Relaxed point defects in Te2Th2O2KCl (P4/nmm)

Each is one defect in a periodic cell, named by the atoms that it adds and removes. Nearby atoms may have rearranged, and its site needn't be the most stable one. Unless it was free, the lattice is the bulk crystal's, which may come from another functional.

Th in place of one Te atom (Cl16K16O32Te31Th33, charge -2), loosely relaxed in r2SCAN+rVV10:
128
Lattice="8.2384 8.2384 0 -8.2384 8.2384 0 0 0 23.2834" pbc="T T T"
Th 1.022 1.029 0.136
Te -3.094 5.153 1.091
Te 1.027 5.166 1.078
Te 5.144 5.15 1.09
Te -3.099 9.266 1.072
Te 1.027 9.262 1.065
Te 5.145 9.265 1.072
Te 1.024 13.379 1.076
Th -1.035 7.213 2.545
Th 3.086 7.213 2.545
Th -1.035 11.325 2.544
Th 3.086 11.325 2.545
Th -1.015 3.077 2.579
Th 3.066 3.076 2.579
Th -5.173 7.223 2.58
Th 7.224 7.222 2.579
O 1.026 7.216 3.847
O 1.026 11.322 3.846
O 1.025 3.094 3.877
O -1.03 5.168 3.872
O 3.08 5.168 3.872
O -3.078 7.214 3.866
O 5.129 7.215 3.865
O -5.154 9.269 3.881
O -1.029 9.269 3.851
O 3.081 9.269 3.852
O 7.204 9.269 3.878
O -3.078 11.323 3.864
O 5.128 11.324 3.865
O -1.029 13.369 3.872
O 3.081 13.37 3.873
O 1.025 15.444 3.878
Th 1.024 1.031 5.117
Th -3.094 5.149 5.109
Th 5.144 5.148 5.108
Th 1.025 5.161 5.119
Th -3.086 9.27 5.116
Th 1.025 9.269 5.109
Th 5.138 9.27 5.117
Th 1.025 13.376 5.119
Te -1.039 3.101 6.702
Te 3.091 3.095 6.702
Te -5.14 7.204 6.704
Te -1.032 7.214 6.704
Te 3.083 7.216 6.705
Te 7.194 7.197 6.701
Te -1.026 11.325 6.705
Te 3.079 11.321 6.704
Cl 1.027 1.028 10.002
Cl -3.091 5.149 9.957
Cl 1.028 5.146 9.955
Cl 5.146 5.147 9.957
Cl -3.095 9.268 9.962
Cl 1.029 9.268 10.01
Cl 5.151 9.268 9.961
Cl 1.028 13.389 9.954
K -1.032 3.091 10.195
K 3.087 3.089 10.196
K -5.15 7.206 10.196
K -1.03 7.21 10.183
K 3.087 7.21 10.184
K 7.204 7.205 10.195
K -1.03 11.326 10.184
K 3.087 11.326 10.184
K 1.026 1.027 13.129
K -3.091 5.148 13.087
K 1.028 5.148 13.088
K 5.145 5.146 13.088
K -3.092 9.267 13.092
K 1.028 9.267 13.149
K 5.147 9.267 13.092
K 1.028 13.386 13.088
Cl -1.035 7.205 13.328
Cl 3.091 7.205 13.328
Cl -1.035 11.33 13.328
Cl 3.09 11.33 13.329
Cl -1.033 3.09 13.369
Cl 3.086 3.089 13.372
Cl -5.15 7.206 13.369
Cl 7.204 7.204 13.368
Te 1.027 1.033 16.596
Te -3.092 5.151 16.568
Te 1.024 5.18 16.566
Te 5.147 5.152 16.569
Te -3.063 9.266 16.57
Te 1.024 9.269 16.611
Te 5.108 9.266 16.572
Te 1.022 13.355 16.566
Th -1.061 3.119 18.12
Th 3.11 3.12 18.12
Th -5.129 7.18 18.12
Th 7.178 7.181 18.12
Th -1.03 7.214 18.183
Th 3.081 7.213 18.183
Th -1.031 11.324 18.183
Th 3.08 11.325 18.183
O 1.025 3.153 19.338
O 1.025 15.385 19.339
O -3.087 3.104 19.431
O -1.047 5.144 19.44
O 3.098 5.144 19.442
O -5.141 5.156 19.44
O -3.102 7.196 19.431
O 1.025 7.205 19.434
O 5.152 7.195 19.432
O -5.094 9.269 19.355
O -1.041 9.269 19.449
O 3.092 9.269 19.448
O 7.143 9.269 19.355
O -3.102 11.342 19.432
O 1.025 11.333 19.434
O -1.047 13.394 19.44
Th 1.024 1.031 20.462
Th 1.025 5.15 20.735
Th -3.095 9.269 20.733
Th 5.146 9.269 20.733
Th 1.025 13.388 20.735
Th -3.094 5.15 20.766
Th 5.144 5.15 20.767
Th 1.025 9.269 20.767
Te -1.036 3.095 22.214
Te 3.084 3.095 22.216
Te -5.155 7.203 22.215
Te -1.03 7.21 22.213
Te 3.086 7.219 22.215
Te -1.032 11.333 22.212
Te 3.085 11.321 22.213
Te -1.03 15.439 22.215

Th in place of one K atom (Cl16K15O32Te32Th33, charge +3), relaxed in r2SCAN+rVV10:
128
Lattice="8.2384 8.2384 0 -8.2384 8.2384 0 0 0 23.2834" pbc="T T T"
Te -3.06 5.137 0.977
Te 1.064 5.142 0.976
Te -7.184 9.26 0.977
Te -3.047 9.264 0.978
Te 1.06 9.261 0.978
Te 5.183 9.262 0.974
Te -3.059 13.381 0.976
Te 1.061 13.38 0.974
Th -0.996 3.084 2.42
Th -5.112 7.2 2.434
Th -0.994 7.202 2.425
Th 3.122 7.202 2.425
Th -5.112 11.322 2.435
Th -0.994 11.319 2.425
Th 3.122 11.32 2.425
Th -0.997 15.437 2.419
O -0.994 1.022 3.724
O -3.047 3.086 3.722
O 1.059 3.084 3.724
O -5.114 5.144 3.726
O -0.996 5.141 3.734
O 3.125 5.139 3.727
O -7.179 7.199 3.724
O -3.049 7.203 3.734
O 1.056 7.201 3.728
O 5.191 7.197 3.721
O -5.11 9.261 3.73
O -0.999 9.261 3.74
O 3.122 9.261 3.72
O -3.049 11.319 3.734
O 1.056 11.322 3.727
O -0.996 13.379 3.734
Th -3.046 5.146 4.968
Th 1.061 5.144 4.967
Th -7.173 9.261 4.955
Th -3.044 9.261 4.984
Th 1.058 9.261 4.968
Th 5.19 9.261 4.951
Th -3.046 13.376 4.968
Th 1.061 13.377 4.968
Te -5.116 7.202 6.547
Te 3.139 7.206 6.519
Te -5.115 11.323 6.548
Te 3.14 11.317 6.52
Te -0.984 3.071 6.568
Te -0.983 7.195 6.601
Te -0.985 11.321 6.6
Te -0.986 15.446 6.564
K 2.854 7.252 9.791
K 2.842 11.344 9.793
K -1.264 3.135 9.936
K 2.94 3.122 9.883
K -5.295 7.224 9.882
K 6.969 7.222 9.929
K -1.213 7.201 10.114
K -1.212 11.387 10.113
Cl -3.288 9.293 10.202
Cl 0.873 5.111 10.316
Cl 0.864 13.483 10.326
Cl 4.928 9.3 10.443
Cl -3.35 5.115 10.453
Cl 4.889 5.231 10.456
Cl 0.878 9.293 10.479
Cl 0.849 1.049 10.772
K -3.002 9.276 13.198
Cl 2.853 2.899 13.316
K 1.153 5.383 13.273
Cl -1.114 7.119 13.333
Cl -5.387 7.416 13.312
Cl -1.108 11.428 13.334
K 1.156 13.167 13.276
Cl -0.923 2.962 13.377
K -3.229 5.077 13.39
K 5.02 5.234 13.392
Cl 7.319 7.35 13.372
K 1.003 9.271 13.438
K 4.839 9.271 13.382
Th 0.931 1.039 13.472
Cl 3.084 7.228 14.669
Cl 3.083 11.311 14.667
Te 1.011 5.069 16.641
Te -7.174 9.267 16.59
Te -3.095 9.263 16.619
Te 1.013 13.461 16.646
Te -3.02 5.192 16.669
Te 0.957 9.268 16.708
Te 5.296 9.266 16.671
Te -3.025 13.34 16.673
Th 3.109 7.198 18.042
Th 3.11 11.333 18.044
Th -5.102 7.194 18.236
Th -1.012 7.208 18.216
Th -5.101 11.337 18.236
Th -1.013 11.322 18.218
Th -1.014 3.108 18.252
Th -1.014 15.423 18.252
O -3.09 3.094 19.426
O 1.068 3.06 19.442
O -5.123 5.136 19.426
O 3.115 5.155 19.426
O -7.171 7.232 19.443
O 1.079 7.188 19.418
O 5.148 7.197 19.425
O -5.143 9.265 19.441
O 3.121 9.264 19.376
O 1.078 11.34 19.419
O -0.969 1.026 19.45
O -1.006 5.148 19.474
O -3.075 7.21 19.469
O -1.03 9.264 19.471
O -3.075 11.319 19.47
O -1.007 13.383 19.475
Th -3.077 5.131 20.743
Th 1.071 5.165 20.726
Th 5.161 5.161 20.743
Th 1.086 9.264 20.672
Th 5.14 9.265 20.687
Th 1.07 13.365 20.727
Th -7.182 9.265 20.769
Th -3.058 9.265 20.763
Te -1.009 3.08 22.19
Te -5.124 7.193 22.204
Te -0.989 7.213 22.192
Te 3.117 7.215 22.2
Te -5.125 11.333 22.204
Te -0.989 11.316 22.193
Te 3.116 11.313 22.2
Te -1.011 15.449 22.19
